Relaxed structures from a DFT study of Fe on Ga's site at the Ga core of the 90° Shockley partial in GaAs (F-43m)

They can include metastable forms and reference structures, such as a clean host or a free molecule. Learned potentials proposed many of the starting structures, and made any amorphous part.

The defect in the dipole's cell (As288FeGa287, net moment 3 μB), relaxed in r2SCAN:
576
Lattice="19.6274 -19.6999 0.0151 21.968 19.6999 -0.0305 0 0 16.0337" pbc="T T T"
Ga 18.007 -12.708 0.009
As 10.982 -10.253 0.02
As 17.971 -10.248 0.007
Ga 20.292 -9.434 0.005
As 20.324 -6.975 0.007
As 27.201 -6.99 0.001
Ga 22.641 -6.154 0.004
Ga 29.504 -6.2 0.021
Ga 8.598 -6.12 0.015
As 8.514 -3.666 0.017
As 22.76 -3.693 0.002
As 29.56 -3.742 0.014
Ga 3.823 -2.864 0.009
Ga 18.177 -2.863 -0.002
Ga 25.079 -2.864 -0.005
As 3.507 -0.408 0.032
As 35.45 2.828 0.001
As 7.651 2.884 -0.003
As 21.133 2.87 -0.003
As 14.358 3.008 -0.002
Ga 23.465 3.706 -0.006
Ga 37.763 3.713 -0.016
Ga 16.636 3.755 0.01
As 30.602 6.105 0.03
As 16.713 6.19 0.012
As 23.579 6.162 -0.001
Ga 12.141 6.994 -0.013
Ga 19.004 6.994 0.003
Ga 25.909 6.975 0.002
Ga 32.94 6.959 -0.001
As 12.135 9.422 -0.006
As 19.025 9.441 0.005
As 25.946 9.436 -0.002
Ga 14.432 10.211 0.03
Ga 21.322 10.268 -0.005
Ga 28.272 10.259 0.009
As 21.285 12.723 -0.01
As 28.248 12.723 -0.007
Ga 16.689 13.467 -0.008
Ga 23.588 13.547 -0.014
As 23.483 16.004 -0.026
Ga 18.852 16.801 -0.023
Ga 7.963 0.414 0.075
Ga 30.586 3.62 0.085
As 14.405 12.65 0.071
Ga 31.871 -3.014 0.216
Ga 13.869 0.627 0.285
As 32.429 -0.624 0.724
Ga 11.645 0.61 1.355
As 34.725 -0.613 1.739
Ga 12.183 -6.056 1.948
As 12.251 -3.579 1.865
Ga 24.315 0.426 1.932
As 10.972 2.94 1.909
As 16.991 -16.814 2.005
Ga 19.298 -15.985 2.008
As 19.177 -13.532 2.008
As 26.049 -13.503 1.989
Ga 14.475 -12.741 2.013
Ga 21.485 -12.716 2.005
As 14.467 -10.258 2.006
As 21.443 -10.261 2.006
As 28.305 -10.248 1.996
Ga 30.615 -9.502 2.007
Ga 9.818 -9.39 2.029
Ga 16.803 -9.429 2.013
Ga 23.746 -9.438 2.004
As 30.605 -7.075 2.012
As 16.838 -6.96 2.016
As 23.769 -6.984 2.006
As 9.831 -6.9 2.014
Ga 26.072 -6.174 2.003
Ga 19.176 -6.15 2.012
As 5.029 -3.671 2.024
As 19.298 -3.689 2.015
As 26.162 -3.716 2
Ga 35.106 -3.033 2.008
Ga 21.636 -2.858 2.002
Ga 28.466 -2.931 2.014
Ga 14.687 -2.808 1.984
As 28.784 -0.474 1.95
As 21.957 -0.409 1.981
Ga 17.497 0.412 2.036
Ga 39.289 0.433 1.958
As 4.244 2.871 1.996
As 17.717 2.869 2.01
As 24.632 2.873 1.988
Ga 34.159 3.575 2.007
Ga 20.018 3.699 2.008
Ga 27.005 3.67 1.998
Ga 6.496 3.758 1.96
Ga 13.215 3.823 1.977
As 27.087 6.139 2
As 34.104 6.075 1.993
As 13.273 6.243 2.008
As 20.128 6.154 2.006
Ga 29.435 6.944 2.04
Ga 8.703 7.023 1.957
Ga 15.576 6.988 2.015
Ga 22.435 6.988 2.004
As 15.583 9.424 2.029
As 22.472 9.446 2.002
As 29.463 9.43 2.013
Ga 17.872 10.243 2.01
Ga 24.786 10.272 2.001
As 17.834 12.691 2.007
As 24.762 12.732 1.994
Ga 20.119 13.527 1.995
Ga 27.081 13.568 1.999
As 20.01 15.981 1.981
Ga 22.291 16.819 1.975
As 21.982 19.278 1.961
Ga 32.89 -6.299 2.118
Ga 7.35 -2.794 2.056
As 15.21 -0.398 2.061
Ga 4.655 0.423 2.054
As 31.709 2.773 2.138
As 32.854 -3.868 2.241
As 7.028 -0.341 2.187
Ga 31.03 0.399 2.453
As 11.774 -0.368 3.655
Ga 11.196 -2.754 3.918
As 38.088 -0.426 3.905
Ga 27.636 0.406 3.905
Ga 35.702 0.418 3.875
Ga 9.861 3.809 3.929
As 9.847 6.24 3.949
As 20.443 -16.824 4.014
Ga 22.734 -15.995 4.015
As 15.682 -13.54 4.012
As 22.621 -13.544 4.013
Ga 18.006 -12.716 4.012
Ga 24.912 -12.721 4.008
As 10.984 -10.264 4.024
As 17.973 -10.256 4.012
As 24.866 -10.275 4.01
Ga 27.159 -9.472 4.003
Ga 13.308 -9.39 4.006
Ga 20.294 -9.44 4.011
As 20.325 -6.981 4.012
As 27.156 -7.039 4.009
As 13.327 -6.904 3.986
Ga 29.465 -6.331 4.014
Ga 22.64 -6.156 4.009
Ga 15.682 -6.109 4.023
Ga 8.675 -6.003 4.023
As 29.457 -3.916 4.003
As 36.239 -3.765 4.03
As 22.753 -3.698 4.006
As 15.78 -3.644 4.034
As 8.703 -3.496 4.024
Ga 3.784 -2.879 4.013
Ga 25.068 -2.876 4.001
Ga 18.16 -2.849 4.022
As 3.441 -0.424 4
As 25.333 -0.421 3.977
Ga 1.128 0.421 3.985
Ga 20.868 0.42 4.026
As 28.145 2.828 4.026
As 14.289 2.872 3.963
As 21.154 2.871 4.007
As 35.422 2.859 3.993
As 7.577 3.003 3.986
Ga 16.582 3.685 4.007
Ga 23.484 3.703 3.998
Ga 37.763 3.702 3.974
As 16.683 6.14 4.016
As 23.595 6.165 4.002
Ga 32.942 6.944 4.007
Ga 12.138 7.021 4.007
Ga 18.981 6.962 4.009
Ga 25.925 6.988 4.002
As 12.13 9.448 4.013
As 19.011 9.414 4.009
As 25.97 9.457 4
Ga 14.439 10.197 4.041
Ga 21.308 10.251 4.006
Ga 28.301 10.3 4.009
As 21.272 12.706 4
As 28.308 12.784 3.997
Ga 16.689 13.484 4.019
Ga 23.572 13.532 3.994
As 23.456 15.986 3.983
Ga 18.854 16.821 3.977
As 18.523 -0.406 4.08
Ga 14.067 0.399 4.054
Ga 30.568 3.611 4.132
As 30.596 6.097 4.072
As 14.423 12.626 4.08
Ga 31.667 -3.041 4.244
Ga 8.071 0.612 4.258
As 31.15 -0.637 4.772
Ga 10.302 0.603 5.302
As 28.845 -0.621 5.764
As 34.781 -0.478 5.923
Ga 39.255 0.421 5.925
As 10.941 2.921 5.906
As 16.965 -16.823 6.015
Ga 19.279 -15.995 6.018
As 19.165 -13.54 6.021
As 26.047 -13.505 6.025
Ga 14.513 -12.701 6.018
Ga 21.475 -12.724 6.021
As 21.433 -10.268 6.02
As 28.308 -10.255 6.005
As 14.487 -10.233 6.008
Ga 30.61 -9.48 6.032
Ga 9.819 -9.397 6.027
Ga 16.819 -9.42 6.017
Ga 23.736 -9.447 6.015
As 30.603 -7.051 6.041
As 16.853 -6.96 6.016
As 23.755 -6.996 6.017
As 9.83 -6.907 6.024
Ga 26.058 -6.203 6.017
Ga 12.177 -6.056 6.008
Ga 19.187 -6.15 6.018
As 26.123 -3.756 6.015
As 4.999 -3.703 6.008
As 19.31 -3.693 6.018
As 12.232 -3.571 6.008
Ga 28.422 -3.026 5.988
Ga 21.646 -2.864 6.015
Ga 35.08 -2.942 6.018
Ga 7.306 -2.815 6.001
As 21.968 -0.416 6.032
Ga 4.469 0.412 6.035
Ga 24.291 0.437 6.006
As 4.236 2.875 6.007
As 17.697 2.865 6.016
As 24.614 2.882 6.013
Ga 13.231 3.714 5.972
Ga 20.012 3.687 6.008
Ga 26.971 3.698 6.004
Ga 34.239 3.691 6.036
Ga 6.499 3.755 6.012
As 20.123 6.147 6.012
As 13.257 6.164 5.993
As 27.075 6.158 6.015
As 34.158 6.153 6.009
Ga 8.709 7.007 5.966
Ga 15.554 6.959 6.02
Ga 22.433 6.975 6.006
Ga 29.42 6.971 6.048
As 15.574 9.402 6.041
As 22.468 9.434 6.007
As 29.457 9.447 6.021
Ga 17.868 10.221 6.013
Ga 24.783 10.256 6.004
As 17.839 12.668 6.011
As 24.75 12.714 5.997
Ga 20.116 13.529 6.001
Ga 27.066 13.543 5.993
As 20.005 15.987 5.987
Ga 22.288 16.825 5.985
As 21.979 19.286 5.958
Ga 32.898 -6.289 6.094
Ga 14.641 -2.784 6.06
As 6.746 -0.405 6.057
Ga 17.328 0.42 6.077
As 32.867 -3.854 6.173
As 14.943 -0.335 6.197
As 31.91 2.826 6.151
Ga 32.553 0.444 6.457
As 10.172 -0.407 7.58
Ga 10.815 -2.783 7.91
As 25.498 -0.421 7.943
Ga 27.892 0.419 7.9
Ga 35.933 0.392 7.881
Ga 9.873 3.779 7.919
As 20.441 -16.825 8.025
Ga 22.735 -15.999 8.025
As 15.684 -13.53 8.027
As 22.631 -13.542 8.025
Ga 18.006 -12.708 8.028
Ga 24.916 -12.69 8.024
As 10.982 -10.255 8.035
As 17.971 -10.248 8.026
As 24.883 -10.244 8.022
Ga 13.315 -9.413 8.016
Ga 20.292 -9.434 8.025
Ga 27.186 -9.442 8.013
As 20.324 -6.975 8.027
As 27.202 -6.993 8.021
As 13.352 -6.939 7.996
Ga 22.641 -6.154 8.024
Ga 29.504 -6.2 8.038
Ga 8.595 -6.126 8.027
Ga 15.699 -6.133 8.024
As 36.229 -3.793 8.005
As 8.504 -3.671 8.018
As 15.818 -3.675 8.027
As 22.76 -3.693 8.023
As 29.561 -3.742 8.031
Ga 3.809 -2.87 8.023
Ga 18.178 -2.865 8.027
Ga 25.079 -2.863 8.014
As 18.493 -0.418 8.05
As 38.231 -0.435 7.963
Ga 1.112 0.416 8.032
Ga 7.899 0.389 8.033
Ga 20.824 0.42 8.019
As 35.449 2.828 8.019
As 7.636 2.87 7.985
As 21.131 2.868 8.021
As 28.183 2.857 7.984
As 14.363 3.003 8.007
Ga 23.464 3.705 8.016
Ga 37.762 3.712 8.004
Ga 16.642 3.752 8.019
As 30.602 6.104 8.046
As 9.841 6.21 7.963
As 16.71 6.187 8.025
As 23.578 6.16 8.017
Ga 12.139 6.983 7.993
Ga 19.003 6.991 8.017
Ga 25.908 6.973 8.02
Ga 32.941 6.957 8.014
As 12.133 9.414 8.005
As 19.022 9.438 8.021
As 25.945 9.434 8.015
Ga 14.429 10.206 8.045
Ga 21.319 10.264 8.011
Ga 28.271 10.256 8.025
As 21.28 12.719 8.006
As 28.245 12.719 8.006
Ga 16.688 13.465 8.008
Ga 23.582 13.542 8.002
As 23.472 15.997 7.99
Ga 18.851 16.8 7.996
As 3.455 -0.418 8.08
Ga 30.586 3.619 8.102
As 14.404 12.646 8.087
Ga 31.871 -3.015 8.232
Ga 13.881 0.622 8.259
As 32.43 -0.625 8.739
Ga 11.616 0.629 9.213
As 34.725 -0.615 9.757
As 12.219 -3.559 9.886
As 10.982 2.941 9.895
As 16.989 -16.815 10.027
Ga 19.296 -15.985 10.03
As 19.176 -13.533 10.028
As 26.061 -13.526 10.012
Ga 14.474 -12.742 10.032
Ga 21.483 -12.716 10.026
As 14.467 -10.26 10.027
As 21.443 -10.261 10.025
As 28.311 -10.268 10.012
Ga 30.616 -9.508 10.021
Ga 9.817 -9.395 10.043
Ga 16.802 -9.43 10.032
Ga 23.746 -9.438 10.027
As 30.605 -7.08 10.027
As 16.838 -6.962 10.04
As 23.77 -6.984 10.025
As 9.827 -6.907 10.027
Ga 19.176 -6.151 10.032
Ga 26.074 -6.175 10.021
Ga 12.173 -6.045 9.966
As 5.019 -3.681 10.033
As 19.299 -3.691 10.04
As 26.164 -3.718 10.018
Ga 35.105 -3.034 10.025
Ga 21.636 -2.86 10.023
Ga 28.468 -2.932 10.031
Ga 14.655 -2.801 10.008
As 28.787 -0.475 9.966
As 21.959 -0.411 10.01
Ga 24.316 0.426 9.954
Ga 39.281 0.432 9.986
As 4.26 2.869 10.014
As 17.695 2.867 10.033
As 24.631 2.872 10.008
Ga 34.158 3.575 10.024
Ga 6.527 3.728 9.98
Ga 20.004 3.693 10.028
Ga 27.005 3.669 10.016
Ga 13.218 3.832 9.981
As 27.086 6.138 10.018
As 34.103 6.075 10.011
As 13.271 6.249 10.019
As 20.121 6.15 10.024
Ga 8.717 6.997 9.976
Ga 15.575 6.988 10.029
Ga 22.429 6.983 10.021
As 15.582 9.424 10.045
As 22.468 9.442 10.018
As 29.461 9.428 10.029
Ga 17.871 10.242 10.027
Ga 24.783 10.267 10.017
As 17.833 12.69 10.025
As 24.757 12.727 10.009
Ga 20.118 13.525 10.013
Ga 27.076 13.559 10.012
As 20.008 15.979 9.999
Ga 22.289 16.817 9.995
As 21.97 19.274 10
Ga 32.89 -6.302 10.134
Ga 7.341 -2.82 10.058
As 15.104 -0.379 10.126
Ga 4.652 0.421 10.069
Ga 17.424 0.413 10.08
Ga 29.435 6.942 10.057
As 7.041 -0.366 10.173
As 31.709 2.772 10.155
As 32.853 -3.87 10.257
Ga 31.032 0.398 10.469
As 11.469 -0.31 11.544
Ga 11.109 -2.737 11.928
As 38.081 -0.428 11.928
Ga 27.641 0.405 11.921
Ga 35.696 0.417 11.895
As 20.454 -16.823 12.031
Ga 22.749 -15.997 12.033
As 15.68 -13.541 12.031
As 22.628 -13.546 12.03
Ga 18.004 -12.717 12.03
Ga 24.923 -12.732 12.026
As 10.981 -10.263 12.042
As 17.973 -10.258 12.03
As 24.872 -10.283 12.026
Ga 27.165 -9.481 12.018
Ga 13.303 -9.384 12.022
Ga 20.293 -9.441 12.029
As 20.327 -6.984 12.029
As 27.159 -7.047 12.025
As 13.32 -6.895 12.002
Ga 29.467 -6.335 12.03
Ga 22.641 -6.156 12.026
Ga 15.676 -6.103 12.04
Ga 8.662 -6.033 12.037
As 29.459 -3.919 12.019
As 36.238 -3.765 12.048
As 22.757 -3.7 12.023
As 8.67 -3.538 12.033
Ga 3.795 -2.882 12.032
Ga 25.071 -2.877 12.018
Ga 18.146 -2.849 12.039
As 3.469 -0.426 12.028
As 25.341 -0.423 11.993
Ga 1.146 0.422 12.009
Ga 20.848 0.42 12.043
As 28.146 2.828 12.043
As 14.247 2.897 11.992
As 21.144 2.869 12.025
As 35.42 2.859 12.011
As 7.646 2.955 11.998
Ga 16.558 3.683 12.03
Ga 23.477 3.701 12.015
Ga 37.76 3.701 11.993
Ga 9.923 3.771 11.969
As 16.673 6.14 12.034
As 9.865 6.211 11.97
As 23.59 6.162 12.019
Ga 32.941 6.945 12.024
Ga 12.144 7.022 12.027
Ga 18.974 6.959 12.026
Ga 25.921 6.984 12.019
As 12.131 9.449 12.029
As 19.009 9.413 12.026
As 25.964 9.452 12.017
Ga 21.307 10.25 12.023
Ga 28.295 10.291 12.025
As 21.273 12.707 12.017
As 28.296 12.771 12.012
Ga 16.689 13.484 12.037
Ga 23.575 13.532 12.012
As 23.463 15.987 12.001
Ga 18.854 16.82 11.996
As 15.763 -3.637 12.051
As 18.491 -0.405 12.1
Ga 13.851 0.448 12.081
Ga 30.569 3.612 12.149
As 30.596 6.097 12.089
Ga 14.44 10.197 12.058
As 14.423 12.626 12.097
Ga 8.218 0.558 12.183
Ga 31.667 -3.043 12.261
As 31.151 -0.638 12.788
Fe 10.437 0.561 13.465
As 28.847 -0.622 13.78
As 34.777 -0.478 13.942
Ga 39.259 0.422 13.941
As 16.968 -16.822 14.03
Ga 19.283 -15.996 14.032
As 19.167 -13.54 14.036
As 26.065 -13.528 14.033
Ga 14.511 -12.699 14.034
Ga 21.477 -12.725 14.035
As 21.435 -10.269 14.035
As 28.313 -10.263 14.02
As 14.485 -10.232 14.022
Ga 9.817 -9.397 14.046
Ga 16.817 -9.42 14.032
Ga 23.738 -9.448 14.027
As 16.852 -6.961 14.027
As 23.756 -6.997 14.032
As 9.825 -6.908 14.042
Ga 19.186 -6.151 14.031
Ga 26.06 -6.205 14.03
Ga 12.164 -6.036 14.018
As 26.125 -3.757 14.03
As 5.016 -3.692 14.03
As 19.309 -3.696 14.027
As 12.195 -3.545 14.014
Ga 28.423 -3.027 14.004
Ga 21.645 -2.865 14.028
Ga 35.079 -2.942 14.035
Ga 7.333 -2.822 14.026
As 21.973 -0.418 14.035
Ga 4.57 0.419 14.026
Ga 24.294 0.437 14.015
As 4.264 2.874 14.017
As 10.945 2.883 13.978
As 17.679 2.865 14.034
As 24.615 2.881 14.027
Ga 6.541 3.723 14.028
Ga 13.199 3.74 14.015
Ga 20 3.686 14.024
Ga 26.972 3.698 14.019
As 20.118 6.146 14.029
As 13.26 6.183 14.021
As 27.075 6.158 14.031
As 34.157 6.154 14.027
Ga 8.723 6.997 13.983
Ga 15.557 6.967 14.042
Ga 22.43 6.976 14.023
As 22.469 9.435 14.024
As 29.456 9.447 14.038
Ga 17.87 10.225 14.031
Ga 24.784 10.259 14.022
As 17.842 12.671 14.028
As 24.756 12.72 14.015
Ga 20.119 13.531 14.018
Ga 27.074 13.55 14.013
As 20.01 15.99 14.004
Ga 22.294 16.826 14.003
As 21.986 19.286 13.973
Ga 30.612 -9.482 14.05
As 30.603 -7.052 14.058
Ga 32.899 -6.289 14.111
Ga 14.606 -2.769 14.068
As 6.898 -0.384 14.064
Ga 17.265 0.424 14.08
Ga 34.237 3.692 14.054
Ga 29.419 6.971 14.066
As 15.577 9.408 14.06
As 32.867 -3.855 14.19
As 14.847 -0.313 14.195
As 31.909 2.826 14.168
Ga 32.55 0.444 14.475
As 10.233 -0.393 15.712
Ga 27.892 0.418 15.916
Ga 35.933 0.393 15.896
As 20.448 -16.825 16.034
Ga 22.742 -16.001 16.034
As 15.684 -13.529 16.041
As 22.634 -13.543 16.035
Ga 24.92 -12.692 16.023
As 24.884 -10.245 16.03
Ga 13.314 -9.409 16.028
Ga 27.186 -9.439 16.023
As 13.349 -6.935 16.001
Ga 15.697 -6.131 16.031
As 36.23 -3.791 16.021
As 15.816 -3.673 16.02
Ga 10.823 -2.77 15.965
As 18.502 -0.418 16.023
As 25.498 -0.421 15.956
As 38.23 -0.435 15.976
Ga 1.147 0.418 16.028
Ga 20.83 0.421 16.013
As 28.183 2.857 16
Ga 9.89 3.801 15.954
As 9.843 6.227 15.996
